Relaxed structures from a DFT study of the gas-phase ligand exchange MoOCl3 + AlI3 → MoOCl2I + AlClI2

They can include metastable forms and fragments. Learned potentials proposed many of the starting structures.

A free molecule (2 Cl, 1 I, 1 Mo and 1 O atoms, doublet), relaxed in ωB97X-D3(BJ):
5
pbc="F F F"
Mo -0.214 -0.002 0.172
Cl -0.795 2.009 -0.633
Cl 1.222 0.024 1.894
I 1.225 -0.947 -1.727
O -1.438 -1.084 0.295

The products' complex (1 Al, 3 Cl, 3 I, 1 Mo and 1 O atoms, doublet), relaxed in ωB97X-D3(BJ):
9
pbc="F F F"
Mo -0.941 0.813 0.8
Cl 0.954 -3.015 0.029
Cl 1.5 0.401 0.587
Cl -0.281 2.589 2.054
O -1.456 -0.376 1.779
Al 1.304 -1.207 -0.948
I 3.01 -1.002 -2.67
I -3.122 2.038 0.083
I -0.967 -0.241 -1.714

An intermediate (1 Al, 3 Cl, 3 I, 1 Mo and 1 O atoms, doublet), relaxed in ωB97X-D3(BJ):
9
pbc="F F F"
Mo 0.636 -0.096 1.362
Cl 0.594 1.305 3.152
Cl 0.421 -1.911 2.711
Cl -0.503 -1.525 -0.303
O 2.157 -0.03 0.794
Al -0.794 0.106 -1.81
I -0.723 1.886 0.068
I -3.011 -0.04 -2.809
I 1.223 0.306 -3.165

The reactants' complex (1 Al, 3 Cl, 3 I, 1 Mo and 1 O atoms, doublet), relaxed in ωB97X-D3(BJ):
9
pbc="F F F"
Mo -0.545 -0.014 1.168
Cl -0.457 2.036 2.061
Cl -0.048 -0.967 3.144
Cl -2.483 -1.123 1.045
O 0.779 -0.56 0.219
Al 0.85 -0.052 -1.568
I -1.34 1.27 -1.242
I 0.492 -2.029 -2.948
I 2.751 1.44 -1.877
